Relaxed crystal structures

V3Te4 (C2/m), relaxed in PBE:
{"group": "C2/m", "cell": {"a": 14.067, "b": 3.835, "c": 6.856, "beta": 117.93}, "sites": [["V", "2a", 0, 0, 0], ["V", "4i", 0.2516, 0, 0.2948], ["Te", "4i", 0.1098, 0, 0.452], ["Te", "4i", 0.3641, 0, 0.0334]]}

Cr3Te4 (C2/m), relaxed in PBE:
{"group": "C2/m", "cell": {"a": 14.105, "b": 3.999, "c": 6.974, "beta": 118.24}, "sites": [["Cr", "2a", 0, 0, 0], ["Cr", "4i", 0.259, 0, 0.2789], ["Te", "4i", 0.1209, 0, 0.4528], ["Te", "4i", 0.3667, 0, 0.0266]]}

Cr2TiTe4 (C2/m), relaxed in PBE:
{"group": "C2/m", "cell": {"a": 14.331, "b": 3.949, "c": 7.065, "beta": 118.99}, "sites": [["Ti", "2a", 0, 0, 0], ["Cr", "4i", 0.2576, 0, 0.2745], ["Te", "4i", 0.1237, 0, 0.4503], ["Te", "4i", 0.3669, 0, 0.0331]]}

Cr3Te2Se2 (C2/m), relaxed in PBE:
{"group": "C2/m", "cell": {"a": 13.729, "b": 3.819, "c": 6.513, "beta": 119.18}, "sites": [["Cr", "2a", 0, 0, 0], ["Cr", "4i", 0.2582, 0, 0.3168], ["Se", "4i", 0.1181, 0, 0.4479], ["Te", "4i", 0.3648, 0, 0.0344]]}

Mn3Sb4 (C2/m), relaxed in PBE:
{"group": "C2/m", "cell": {"a": 13.057, "b": 3.917, "c": 6.849, "beta": 120.95}, "sites": [["Mn", "2a", 0, 0, 0], ["Mn", "4i", 0.2501, 0, 0.2619], ["Sb", "4i", 0.1163, 0, 0.4567], ["Sb", "4i", 0.3761, 0, 0.049]]}

Mn3Sb2Te2 (C2/m), relaxed in PBE:
{"group": "C2/m", "cell": {"a": 13.658, "b": 3.914, "c": 6.803, "beta": 119.2}, "sites": [["Mn", "2a", 0, 0, 0], ["Mn", "4i", 0.255, 0, 0.2948], ["Te", "4i", 0.1091, 0, 0.4485], ["Sb", "4i", 0.3594, 0, 0.0267]]}

ScCr2Te4 (C2/m), relaxed in PBE:
{"group": "C2/m", "cell": {"a": 14.809, "b": 4.016, "c": 7.113, "beta": 118.61}, "sites": [["Sc", "2a", 0, 0, 0], ["Cr", "4i", 0.2552, 0, 0.2715], ["Te", "4i", 0.1304, 0, 0.4621], ["Te", "4i", 0.3637, 0, 0.0322]]}

CrTi2Te4 (C2/m), relaxed in PBE:
{"group": "C2/m", "cell": {"a": 14.418, "b": 3.837, "c": 6.877, "beta": 117.15}, "sites": [["Cr", "2a", 0, 0, 0], ["Ti", "4i", 0.2518, 0, 0.2933], ["Te", "4i", 0.1086, 0, 0.4485], ["Te", "4i", 0.3667, 0, 0.0332]]}

LiCr2Te4 (C2/m), relaxed in PBE:
{"group": "C2/m", "cell": {"a": 14.679, "b": 3.958, "c": 6.843, "beta": 117.75}, "sites": [["Li", "2a", 0, 0, 0], ["Cr", "4i", 0.2503, 0, 0.2566], ["Te", "4i", 0.1331, 0, 0.4705], ["Te", "4i", 0.3636, 0, 0.0332]]}

NiCr2Te4 (C2/m), relaxed in PBE:
{"group": "C2/m", "cell": {"a": 13.474, "b": 3.99, "c": 6.826, "beta": 119.95}, "sites": [["Ni", "2a", 0, 0, 0], ["Cr", "4i", 0.2553, 0, 0.2731], ["Te", "4i", 0.1157, 0, 0.449], ["Te", "4i", 0.3704, 0, 0.0313]]}

Cr2ZrTe4 (C2/m), relaxed in PBE:
{"group": "C2/m", "cell": {"a": 14.787, "b": 3.982, "c": 7.138, "beta": 118.92}, "sites": [["Zr", "2a", 0, 0, 0], ["Cr", "4i", 0.2532, 0, 0.2693], ["Te", "4i", 0.1299, 0, 0.4614], ["Te", "4i", 0.3645, 0, 0.0381]]}

CrRh2Te4 (C2/m), relaxed in PBE:
{"group": "C2/m", "cell": {"a": 13.165, "b": 4.075, "c": 7.083, "beta": 121.81}, "sites": [["Cr", "2a", 0, 0, 0], ["Rh", "4i", 0.2531, 0, 0.2637], ["Te", "4i", 0.1293, 0, 0.465], ["Te", "4i", 0.3691, 0, 0.0373]]}

Cr2VTe4 (C2/m), relaxed in PBE:
{"group": "C2/m", "cell": {"a": 13.582, "b": 4.072, "c": 7.019, "beta": 121.07}, "sites": [["V", "2a", 0, 0, 0], ["Cr", "4i", 0.2482, 0, 0.2601], ["Te", "4i", 0.1255, 0, 0.4649], ["Te", "4i", 0.3722, 0, 0.0435]]}
